Relaxed structures from a DFT study of an adlayer of CH3O on Si-terminated NiSi2(111)

They can include metastable forms and reference structures, such as a clean host or a free molecule. Learned potentials proposed many of the starting structures, and made any amorphous part.

A slab (C10H30Ni36O10Si72), relaxed in rev-vdW-DF2 with the first 54 atoms held:
158
Lattice="11.5344 0 0 -5.7672 9.9891 0 0 0 27.5" pbc="T T F"
Si 0 2.22 6
Si 3.845 2.22 6
Si 7.69 2.22 6
Si -1.922 5.55 6
Si 1.922 5.55 6
Si 5.767 5.55 6
Si -3.845 8.879 6
Si 0 8.879 6
Si 3.845 8.879 6
Ni 1.922 1.11 6.785
Ni 5.767 1.11 6.785
Ni 9.612 1.11 6.785
Ni 0 4.44 6.785
Ni 3.845 4.44 6.785
Ni 7.69 4.44 6.785
Ni -1.922 7.769 6.785
Ni 1.922 7.769 6.785
Ni 5.767 7.769 6.785
Si 0 0 7.57
Si 3.845 0 7.57
Si 7.69 0 7.57
Si -1.922 3.33 7.57
Si 1.922 3.33 7.57
Si 5.767 3.33 7.57
Si -3.845 6.659 7.57
Si 0 6.659 7.57
Si 3.845 6.659 7.57
Si 1.922 1.11 9.139
Si 5.767 1.11 9.139
Si 9.612 1.11 9.139
Si 0 4.44 9.139
Si 3.845 4.44 9.139
Si 7.69 4.44 9.139
Si -1.922 7.769 9.139
Si 1.922 7.769 9.139
Si 5.767 7.769 9.139
Ni 0 0 9.924
Ni 3.845 0 9.924
Ni 7.69 0 9.924
Ni -1.922 3.33 9.924
Ni 1.922 3.33 9.924
Ni 5.767 3.33 9.924
Ni -3.845 6.659 9.924
Ni 0 6.659 9.924
Ni 3.845 6.659 9.924
Si 0 2.22 10.709
Si 3.845 2.22 10.709
Si 7.69 2.22 10.709
Si -1.922 5.55 10.709
Si 1.922 5.55 10.709
Si 5.767 5.55 10.709
Si -3.845 8.879 10.709
Si 0 8.879 10.709
Si 3.845 8.879 10.709
Si -1.902 3.302 12.301
Si 1.945 3.31 12.303
Si 5.789 3.322 12.283
Si -3.807 6.63 12.296
Si 3.863 6.634 12.295
Si 0.02 6.654 12.324
Si -5.738 9.959 12.299
Si -1.888 9.98 12.3
Si 1.94 9.978 12.297
Ni 0.022 2.184 13.027
Ni 3.883 2.213 13.033
Ni 7.693 2.209 13.029
Ni -1.9 5.509 13.036
Ni 1.948 5.519 13.034
Ni 5.795 5.543 13
Ni -3.804 8.85 13.028
Ni 3.868 8.856 13.022
Ni 0.022 8.901 13.075
Si 1.963 1.093 13.784
Si 9.611 1.097 13.806
Si 0.024 4.406 13.849
Si -1.892 7.73 13.842
Si 1.946 7.742 13.806
Si 5.794 7.748 13.84
Si 5.789 1.117 13.949
Si 3.884 4.423 13.88
Si 7.704 4.421 13.888
Si 5.814 5.547 15.399
Si 0.036 2.142 15.51
Si 3.897 2.191 15.485
Si 7.693 2.204 15.474
Si -1.881 5.453 15.548
Si 1.992 5.472 15.528
Si -3.787 8.788 15.485
Si 3.897 8.822 15.483
Si 0.049 8.827 15.589
Ni 1.966 1.037 16.007
Ni 9.623 1.068 16.036
Ni 1.973 7.699 16.039
Ni 0.066 4.342 16.098
Ni -1.849 7.655 16.092
Ni 5.816 7.733 16.108
Ni 5.792 1.031 16.241
Ni 3.955 4.4 16.158
Ni 7.672 4.408 16.171
Si -1.982 9.853 16.924
Si 2.04 9.887 16.942
Si -5.745 9.969 16.949
Si 2.014 3.228 16.983
Si 9.629 3.273 16.988
Si 0.113 6.538 17.006
Si 3.902 6.628 16.988
Si 7.695 6.635 17.028
Si 5.821 3.889 17.542
O 5.943 2.231 17.993
O 11.362 0.245 18.581
O 2.086 2.891 18.616
O 9.466 3.218 18.643
O 3.574 6.708 18.614
O 1.934 9.757 18.601
O -2.265 9.891 18.563
O 0.217 6.262 18.652
O -3.814 6.809 18.695
O 5.622 4.683 18.982
H -1.398 8.081 19.096
H -1.907 6.106 19.217
H 5.69 0.72 19.331
C 5.455 1.782 19.274
H -0.163 2.635 19.293
H 4.373 1.94 19.358
H 3.122 4.55 19.374
H 5.406 7.301 19.42
H 9.426 0.524 19.495
H 8.301 4.958 19.462
C -2.959 6.016 19.524
H 1.044 8.016 19.462
C 8.336 0.548 19.619
H 8.01 1.595 19.572
C -1.047 3.188 19.637
C 4.326 7.39 19.609
H 4.049 8.451 19.632
H -4.646 8.936 19.579
C -1.844 8.97 19.554
H 1.508 0.697 19.714
C 2.378 3.799 19.679
C -5.07 9.945 19.675
C 0.763 6.995 19.75
H -0.755 4.217 19.897
H 1.459 4.311 20
H 5.99 2.297 20.076
H 1.66 6.477 20.113
H -2.715 8.665 20.149
H -1.111 9.441 20.229
C 5.937 4.637 20.357
H -1.459 2.69 20.53
H 2.767 3.207 20.523
H 0.093 0.011 20.597
H 8.052 0.109 20.589
H 6.82 4.014 20.573
H -3.068 6.372 20.56
H 4.085 6.935 20.584
H 0.01 7.021 20.556
H 6.149 5.657 20.706
H 5.076 4.244 20.924

A slab (C11H33Ni36O11Si72), relaxed in rev-vdW-DF2 with the first 54 atoms held:
163
Lattice="11.5344 0 0 -5.7672 9.9891 0 0 0 27.5" pbc="T T F"
Si 0 2.22 6
Si 3.845 2.22 6
Si 7.69 2.22 6
Si -1.922 5.55 6
Si 1.922 5.55 6
Si 5.767 5.55 6
Si -3.845 8.879 6
Si 0 8.879 6
Si 3.845 8.879 6
Ni 1.922 1.11 6.785
Ni 5.767 1.11 6.785
Ni 9.612 1.11 6.785
Ni 0 4.44 6.785
Ni 3.845 4.44 6.785
Ni 7.69 4.44 6.785
Ni -1.922 7.769 6.785
Ni 1.922 7.769 6.785
Ni 5.767 7.769 6.785
Si 0 0 7.57
Si 3.845 0 7.57
Si 7.69 0 7.57
Si -1.922 3.33 7.57
Si 1.922 3.33 7.57
Si 5.767 3.33 7.57
Si -3.845 6.659 7.57
Si 0 6.659 7.57
Si 3.845 6.659 7.57
Si 1.922 1.11 9.139
Si 5.767 1.11 9.139
Si 9.612 1.11 9.139
Si 0 4.44 9.139
Si 3.845 4.44 9.139
Si 7.69 4.44 9.139
Si -1.922 7.769 9.139
Si 1.922 7.769 9.139
Si 5.767 7.769 9.139
Ni 0 0 9.924
Ni 3.845 0 9.924
Ni 7.69 0 9.924
Ni -1.922 3.33 9.924
Ni 1.922 3.33 9.924
Ni 5.767 3.33 9.924
Ni -3.845 6.659 9.924
Ni 0 6.659 9.924
Ni 3.845 6.659 9.924
Si 0 2.22 10.709
Si 3.845 2.22 10.709
Si 7.69 2.22 10.709
Si -1.922 5.55 10.709
Si 1.922 5.55 10.709
Si 5.767 5.55 10.709
Si -3.845 8.879 10.709
Si 0 8.879 10.709
Si 3.845 8.879 10.709
Si -1.911 3.313 12.285
Si 1.971 3.314 12.294
Si 5.793 3.313 12.276
Si -3.83 6.637 12.292
Si 0.033 6.645 12.329
Si 3.889 6.64 12.3
Si -5.742 9.968 12.29
Si -1.893 9.976 12.289
Si 1.954 9.979 12.29
Ni 0.031 2.199 13.005
Ni 3.887 2.199 13.041
Ni 7.708 2.21 13.031
Ni -3.825 8.859 13.019
Ni 0.032 8.895 13.032
Ni 3.881 8.859 13.031
Ni -1.937 5.52 13.061
Ni 2.002 5.521 13.081
Ni 5.803 5.512 13.05
Si 0.022 4.423 13.72
Si 1.963 1.092 13.824
Si 9.623 1.099 13.815
Si 5.796 7.729 13.844
Si -1.896 7.767 13.798
Si 1.949 7.773 13.839
Si 5.807 1.109 13.93
Si 3.92 4.403 13.93
Si 7.694 4.406 13.962
Si 0.041 2.167 15.428
Si 7.731 2.204 15.442
Si 3.915 2.192 15.456
Si 5.83 5.507 15.512
Si -3.819 8.863 15.46
Si 0.043 8.917 15.505
Si 3.89 8.874 15.486
Si -1.901 5.541 15.551
Si 1.993 5.536 15.553
Ni 0.04 4.42 15.926
Ni -1.863 7.782 16.031
Ni 1.955 1.078 16.078
Ni 9.655 1.085 16.06
Ni 1.943 7.772 16.09
Ni 5.805 7.752 16.086
Ni 3.893 4.402 16.212
Ni 5.829 1.136 16.253
Ni 7.771 4.424 16.266
Si 1.877 3.281 16.826
Si -1.737 3.253 16.931
Si 0.025 6.634 16.903
Si 3.87 6.715 16.925
Si -1.943 9.979 16.95
Si -3.753 6.815 17.027
Si 2.017 9.939 17.023
Si -5.736 9.964 17.03
Si 5.819 2.427 18.097
O 7.162 3.503 18.076
O 4.537 3.555 18.238
O 1.658 3.608 18.436
O -0.294 6.408 18.52
O -1.479 3.398 18.574
O 3.651 6.576 18.575
O -3.895 7.209 18.65
O -2.067 9.975 18.62
O 7.981 0.138 18.662
O 5.565 9.938 18.694
H 6.625 5.212 19.108
H -0.079 9.561 19.067
C 7.323 4.376 19.199
H 8.354 4.734 19.178
H -1.19 8.184 19.218
H 0.513 2.131 19.297
H 2.277 1.876 19.419
C 1.473 2.627 19.443
H 1.555 6 19.416
C -1.084 9.258 19.374
H 10.185 1.548 19.537
H 3.293 4.603 19.501
H 5.535 6.675 19.474
H 2.22 8.204 19.46
H -4.029 9.801 19.476
O 5.849 1.773 19.609
H 8.588 2.286 19.567
C 9.658 2.506 19.62
C 4.151 3.938 19.578
C 4.512 7.051 19.601
H 4.546 8.142 19.576
C 0.484 6.039 19.651
H -2.272 6.493 19.765
C 2.245 9.256 19.774
C -5.077 9.703 19.782
C -3.234 7.011 19.886
H 0.15 5.05 19.998
H 7.153 3.845 20.143
H 4.972 4.458 20.087
H 3.886 3.043 20.152
H 6.297 8.696 20.185
H 3.166 9.452 20.346
H 1.473 3.135 20.422
H 0.309 6.785 20.448
H -3.06 7.988 20.356
H -1.227 9.508 20.437
H 1.385 9.454 20.432
H 0.46 0.443 20.579
H -1.635 2.997 20.578
H 7.652 6.426 20.564
H 4.106 6.713 20.569
C 6.163 1.872 20.97
H 7.252 1.826 21.141
H 5.776 2.803 21.423
H 5.701 1.025 21.505

A slab (C11H33Ni36O11Si72), relaxed in rev-vdW-DF2 with the first 54 atoms held:
163
Lattice="11.5344 0 0 -5.7672 9.9891 0 0 0 27.5" pbc="T T F"
Si 0 2.22 6
Si 3.845 2.22 6
Si 7.69 2.22 6
Si -1.922 5.55 6
Si 1.922 5.55 6
Si 5.767 5.55 6
Si -3.845 8.879 6
Si 0 8.879 6
Si 3.845 8.879 6
Ni 1.922 1.11 6.785
Ni 5.767 1.11 6.785
Ni 9.612 1.11 6.785
Ni 0 4.44 6.785
Ni 3.845 4.44 6.785
Ni 7.69 4.44 6.785
Ni -1.922 7.769 6.785
Ni 1.922 7.769 6.785
Ni 5.767 7.769 6.785
Si 0 0 7.57
Si 3.845 0 7.57
Si 7.69 0 7.57
Si -1.922 3.33 7.57
Si 1.922 3.33 7.57
Si 5.767 3.33 7.57
Si -3.845 6.659 7.57
Si 0 6.659 7.57
Si 3.845 6.659 7.57
Si 1.922 1.11 9.139
Si 5.767 1.11 9.139
Si 9.612 1.11 9.139
Si 0 4.44 9.139
Si 3.845 4.44 9.139
Si 7.69 4.44 9.139
Si -1.922 7.769 9.139
Si 1.922 7.769 9.139
Si 5.767 7.769 9.139
Ni 0 0 9.924
Ni 3.845 0 9.924
Ni 7.69 0 9.924
Ni -1.922 3.33 9.924
Ni 1.922 3.33 9.924
Ni 5.767 3.33 9.924
Ni -3.845 6.659 9.924
Ni 0 6.659 9.924
Ni 3.845 6.659 9.924
Si 0 2.22 10.709
Si 3.845 2.22 10.709
Si 7.69 2.22 10.709
Si -1.922 5.55 10.709
Si 1.922 5.55 10.709
Si 5.767 5.55 10.709
Si -3.845 8.879 10.709
Si 0 8.879 10.709
Si 3.845 8.879 10.709
Si -1.902 3.313 12.288
Si 1.971 3.314 12.293
Si 5.802 3.323 12.274
Si -3.821 6.638 12.294
Si 0.023 6.637 12.331
Si 3.894 6.638 12.302
Si -5.736 9.969 12.29
Si -1.897 9.977 12.287
Si 1.942 9.978 12.29
Ni 0.041 2.196 13.007
Ni 3.897 2.206 13.025
Ni 7.709 2.211 13.023
Ni -3.819 8.86 13.028
Ni 0.013 8.888 13.035
Ni 3.88 8.863 13.022
Ni -1.934 5.515 13.066
Ni 2.001 5.519 13.071
Ni 5.813 5.519 13.063
Si 1.979 1.097 13.822
Si 9.625 1.107 13.804
Si 0.028 4.42 13.764
Si 5.799 7.74 13.844
Si -1.904 7.754 13.845
Si 1.94 7.769 13.78
Si 5.809 1.106 13.919
Si 3.921 4.407 13.931
Si 7.702 4.4 13.975
Si 0.058 2.144 15.426
Si 3.931 2.212 15.424
Si 7.733 2.211 15.439
Si 5.854 5.531 15.523
Si -3.805 8.874 15.483
Si 0.005 8.907 15.519
Si 3.857 8.871 15.458
Si -1.88 5.51 15.563
Si 1.991 5.513 15.551
Ni 9.649 1.081 16.045
Ni 0.058 4.379 15.983
Ni 1.9 7.762 16.007
Ni 2.011 1.096 16.074
Ni -1.89 7.741 16.097
Ni 5.797 7.796 16.09
Ni 5.832 1.131 16.234
Ni 3.907 4.424 16.211
Ni 7.79 4.407 16.288
Si 1.872 3.264 16.914
Si 0.046 6.599 16.919
Si 3.847 6.767 16.898
Si 0.04 0.028 16.984
Si -1.699 3.231 16.978
Si -3.81 6.743 17.009
Si 2.023 9.94 17.006
Si -1.918 9.96 16.985
Si 5.79 2.447 18.03
O 4.476 3.547 18.071
O 7.078 3.575 18.128
O 3.44 6.89 18.502
O -0.059 0.249 18.641
O -1.647 2.987 18.611
O 1.756 3.521 18.557
O -0.1 6.277 18.554
O 2.119 9.638 18.644
O 7.416 6.753 18.662
O -1.987 9.931 18.66
H 5.182 5.234 19.036
H -1.079 8.12 19.099
C 4.454 4.433 19.203
H 8.406 4.634 19.247
H 2.905 1.941 19.32
H 3.451 4.85 19.282
H -0.026 9.547 19.287
C 7.545 4 19.417
C -1.043 9.163 19.418
H 9.528 0.643 19.47
O 5.835 1.792 19.538
H -0.079 4.016 19.503
H -2.235 6.478 19.549
H 1.276 7.511 19.532
H 4.282 8.513 19.459
C 2.084 2.612 19.605
C 4.085 7.451 19.623
H 6.412 8.538 19.606
H -3.98 9.904 19.557
C 8.49 0.382 19.712
C 0.75 6.555 19.663
C -5.037 9.626 19.66
C -0.982 3.463 19.767
H 1.489 5.748 19.779
C -3.23 6.895 19.767
H 5.04 6.945 19.844
H 7.921 1.292 19.916
H 1.205 2.012 19.853
H 6.777 4.572 19.949
H 7.848 3.137 20.018
H -3.122 7.954 20.024
H 4.702 3.89 20.121
H -0.73 2.59 20.39
H -1.646 4.117 20.358
H 2.37 3.202 20.491
H 3.415 7.337 20.492
H -1.33 9.233 20.48
H -3.664 6.369 20.632
H 0.115 6.598 20.565
H 2.691 9.729 20.608
H -5.423 9.974 20.634
C 5.489 1.828 20.895
H 4.397 1.77 21.036
H 5.947 0.959 21.396
H 5.865 2.742 21.392

A slab (C11H33Ni36O11Si72), relaxed in rev-vdW-DF2 with the first 54 atoms held:
163
Lattice="11.5344 0 0 -5.7672 9.9891 0 0 0 27.5" pbc="T T F"
Si 0 2.22 6
Si 3.845 2.22 6
Si 7.69 2.22 6
Si -1.922 5.55 6
Si 1.922 5.55 6
Si 5.767 5.55 6
Si -3.845 8.879 6
Si 0 8.879 6
Si 3.845 8.879 6
Ni 1.922 1.11 6.785
Ni 5.767 1.11 6.785
Ni 9.612 1.11 6.785
Ni 0 4.44 6.785
Ni 3.845 4.44 6.785
Ni 7.69 4.44 6.785
Ni -1.922 7.769 6.785
Ni 1.922 7.769 6.785
Ni 5.767 7.769 6.785
Si 0 0 7.57
Si 3.845 0 7.57
Si 7.69 0 7.57
Si -1.922 3.33 7.57
Si 1.922 3.33 7.57
Si 5.767 3.33 7.57
Si -3.845 6.659 7.57
Si 0 6.659 7.57
Si 3.845 6.659 7.57
Si 1.922 1.11 9.139
Si 5.767 1.11 9.139
Si 9.612 1.11 9.139
Si 0 4.44 9.139
Si 3.845 4.44 9.139
Si 7.69 4.44 9.139
Si -1.922 7.769 9.139
Si 1.922 7.769 9.139
Si 5.767 7.769 9.139
Ni 0 0 9.924
Ni 3.845 0 9.924
Ni 7.69 0 9.924
Ni -1.922 3.33 9.924
Ni 1.922 3.33 9.924
Ni 5.767 3.33 9.924
Ni -3.845 6.659 9.924
Ni 0 6.659 9.924
Ni 3.845 6.659 9.924
Si 0 2.22 10.709
Si 3.845 2.22 10.709
Si 7.69 2.22 10.709
Si -1.922 5.55 10.709
Si 1.922 5.55 10.709
Si 5.767 5.55 10.709
Si -3.845 8.879 10.709
Si 0 8.879 10.709
Si 3.845 8.879 10.709
Si 1.969 3.293 12.297
Si 5.794 3.311 12.275
Si 9.619 3.308 12.29
Si -3.823 6.643 12.291
Si 0.02 6.642 12.325
Si 3.881 6.652 12.295
Si -5.742 9.973 12.292
Si -1.887 9.967 12.283
Si 1.946 9.985 12.29
Ni 0.026 2.192 13.028
Ni 3.898 2.175 13.044
Ni 7.7 2.209 13.037
Ni 5.804 5.529 13.029
Ni -3.819 8.865 13.013
Ni 0.03 8.886 13.041
Ni 3.875 8.874 13.029
Ni -1.943 5.518 13.08
Ni 1.99 5.514 13.06
Si 0.019 4.417 13.708
Si 3.921 4.39 13.834
Si 5.797 7.747 13.817
Si -1.899 7.77 13.82
Si 1.948 7.772 13.806
Si 1.967 1.091 13.851
Si 9.611 1.103 13.868
Si 5.813 1.093 13.969
Si 7.676 4.405 13.959
Si -3.809 8.877 15.448
Si 0.026 2.149 15.47
Si 3.935 2.17 15.484
Si 7.7 2.219 15.457
Si 1.944 5.518 15.514
Si 5.792 5.535 15.472
Si 0.059 8.91 15.536
Si 3.87 8.892 15.487
Si -1.948 5.548 15.575
Ni -0.009 4.406 15.912
Ni 1.956 7.739 16.042
Ni 5.801 7.794 16.049
Ni 1.963 1.074 16.112
Ni 9.619 1.092 16.135
Ni 3.855 4.405 16.073
Ni -1.87 7.793 16.06
Ni 5.841 1.106 16.317
Ni 7.696 4.448 16.261
Si 1.899 3.297 16.811
Si -1.815 3.287 16.922
Si 0.026 6.628 16.866
Si 3.897 6.67 16.852
Si -3.796 6.838 17.022
Si -5.739 9.969 17.034
Si -1.946 9.976 17.027
Si 2.052 9.89 17.126
O 6.968 3.58 18.051
Si 5.749 2.367 18.184
O 1.583 3.678 18.397
O 4.359 3.264 18.486
O -0.18 6.343 18.49
O 3.913 6.298 18.468
O -1.61 3.559 18.555
O -3.975 7.221 18.642
O 3.796 0.006 18.713
O 2.176 9.279 18.676
O 5.555 9.964 18.697
H -1.121 8.12 19.044
H 0.412 2.147 19.134
H 6.43 5.274 19.114
C 7.127 4.433 19.192
H 8.16 4.782 19.182
H 1.791 6.274 19.183
H 4.544 8.109 19.256
H -0.013 9.495 19.259
H 10.034 1.65 19.391
H 2.161 1.957 19.418
C 1.333 2.68 19.374
C -1.041 9.147 19.407
H -4.045 9.803 19.49
C 9.62 2.643 19.605
H 3.239 4.549 19.621
C 0.759 6.301 19.555
C 4.351 7.079 19.567
O 6.205 1.748 19.671
H 8.536 2.544 19.739
H -2.301 6.502 19.687
C 4.029 3.814 19.773
C -3.26 7.016 19.85
C -5.098 9.729 19.792
H 5.274 6.648 19.987
C 2.54 9.671 19.992
H 6.952 3.872 20.12
H 3.631 9.684 20.102
H 7.905 0.668 20.231
H 4.889 4.306 20.242
H 0.56 5.398 20.152
H 0.623 7.194 20.191
H 6.251 8.73 20.208
H 3.572 7.064 20.346
H -3.074 7.99 20.318
H 3.662 3.027 20.44
H 1.221 3.177 20.352
H -1.47 3.039 20.533
H 7.656 6.424 20.547
H -1.289 9.176 20.478
H 0.454 0.489 20.574
H 2.119 8.928 20.689
H 4.603 1.327 20.948
C 5.667 1.602 20.967
H 6.217 0.8 21.485
H 5.783 2.532 21.552

A slab (C11H33Ni36O11Si72), relaxed in rev-vdW-DF2 with the first 54 atoms held:
163
Lattice="11.5344 0 0 -5.7672 9.9891 0 0 0 27.5" pbc="T T F"
Si 0 2.22 6
Si 3.845 2.22 6
Si 7.69 2.22 6
Si -1.922 5.55 6
Si 1.922 5.55 6
Si 5.767 5.55 6
Si -3.845 8.879 6
Si 0 8.879 6
Si 3.845 8.879 6
Ni 1.922 1.11 6.785
Ni 5.767 1.11 6.785
Ni 9.612 1.11 6.785
Ni 0 4.44 6.785
Ni 3.845 4.44 6.785
Ni 7.69 4.44 6.785
Ni -1.922 7.769 6.785
Ni 1.922 7.769 6.785
Ni 5.767 7.769 6.785
Si 0 0 7.57
Si 3.845 0 7.57
Si 7.69 0 7.57
Si -1.922 3.33 7.57
Si 1.922 3.33 7.57
Si 5.767 3.33 7.57
Si -3.845 6.659 7.57
Si 0 6.659 7.57
Si 3.845 6.659 7.57
Si 1.922 1.11 9.139
Si 5.767 1.11 9.139
Si 9.612 1.11 9.139
Si 0 4.44 9.139
Si 3.845 4.44 9.139
Si 7.69 4.44 9.139
Si -1.922 7.769 9.139
Si 1.922 7.769 9.139
Si 5.767 7.769 9.139
Ni 0 0 9.924
Ni 3.845 0 9.924
Ni 7.69 0 9.924
Ni -1.922 3.33 9.924
Ni 1.922 3.33 9.924
Ni 5.767 3.33 9.924
Ni -3.845 6.659 9.924
Ni 0 6.659 9.924
Ni 3.845 6.659 9.924
Si 0 2.22 10.709
Si 3.845 2.22 10.709
Si 7.69 2.22 10.709
Si -1.922 5.55 10.709
Si 1.922 5.55 10.709
Si 5.767 5.55 10.709
Si -3.845 8.879 10.709
Si 0 8.879 10.709
Si 3.845 8.879 10.709
Si -1.894 3.315 12.32
Si 1.954 3.314 12.288
Si 5.785 3.31 12.283
Si -3.811 6.647 12.297
Si 0.017 6.641 12.298
Si 3.864 6.645 12.277
Si -5.726 9.959 12.293
Si -1.901 9.982 12.301
Si 1.93 9.954 12.292
Ni 0.055 2.186 13.034
Ni 7.691 2.184 13.032
Ni 1.959 5.536 13.03
Ni 5.776 5.54 13.021
Ni 0.009 8.847 13.042
Ni 3.87 8.86 12.996
Ni 3.871 2.236 13.052
Ni -1.896 5.553 13.087
Ni -3.807 8.853 13.052
Si 9.64 1.088 13.784
Si 0.049 4.419 13.809
Si 7.686 4.423 13.77
Si 1.967 1.067 13.916
Si 5.775 1.061 13.901
Si 3.869 4.432 13.928
Si 1.937 7.754 13.863
Si 5.798 7.758 13.866
Si -1.898 7.764 13.98
Si 3.884 2.153 15.449
Si 5.76 5.49 15.437
Si 3.88 8.863 15.376
Si 0.079 2.126 15.493
Si 7.704 2.121 15.475
Si 2 5.481 15.46
Si -3.808 8.794 15.519
Si 0.036 8.784 15.504
Si -1.879 5.474 15.593
Ni 9.659 1.062 16.026
Ni 0.059 4.355 16.039
Ni 7.705 4.367 15.988
Ni 2.034 7.713 16.122
Ni 5.728 7.716 16.129
Ni 2.031 1 16.215
Ni 5.755 0.988 16.193
Ni 3.883 4.289 16.233
Ni -1.885 7.628 16.279
Si 5.881 3.185 16.934
Si 9.622 3.243 16.887
Si 1.883 3.185 17.009
Si 0.19 6.513 16.984
Si 7.566 6.509 16.984
Si 2.023 9.947 16.979
Si 5.745 9.942 16.969
Si 3.88 7.163 17.488
Si 3.914 0.482 17.612
O 3.936 5.492 17.899
O -1.872 8.796 18.018
O 9.448 3.429 18.541
O 6.114 3.583 18.525
O 11.4 0.081 18.633
O 7.943 0.178 18.627
O 1.606 3.57 18.606
O 0.393 6.623 18.637
O 7.288 6.571 18.634
O 3.658 7.842 18.964
O 3.923 1.268 19.102
H -1.952 7.114 19.154
H -3.919 9.969 19.195
H 3.931 3.985 19.286
C 3.906 5.075 19.273
C -1.871 8.186 19.312
H -0.691 2.108 19.365
H -0.481 4.871 19.369
H -4.843 8.462 19.426
H 0.301 9.734 19.371
H 6.284 1.763 19.503
H 8.399 5.015 19.492
C -4.896 9.557 19.488
H 9.151 1.663 19.609
C 9.848 2.511 19.564
H 1.506 8.435 19.57
C 1.359 9.523 19.586
C 6.426 2.829 19.678
C 0.066 5.758 19.713
H 1.553 1.837 19.753
H 2.99 5.445 19.752
H 4.792 5.46 19.794
C 7.668 5.79 19.76
H -0.935 8.392 19.841
C 1.606 2.922 19.859
H -2.727 8.524 19.905
H 7.468 3.013 19.966
H 6.774 5.309 20.177
H 0.993 5.448 20.213
C 4.097 7.989 20.288
H 2.511 3.186 20.425
H 0.738 3.269 20.438
C 3.97 1.006 20.493
H -1.688 3.062 20.52
H 5.77 3.159 20.503
H -0.548 6.304 20.45
H -3.446 6.456 20.533
H 5.084 7.534 20.459
H 4.155 9.063 20.525
H -5.126 9.866 20.522
H 1.611 9.927 20.581
H 4.829 0.379 20.773
H 3.049 0.517 20.849
H 4.069 1.963 21.025
H 3.37 7.514 20.972
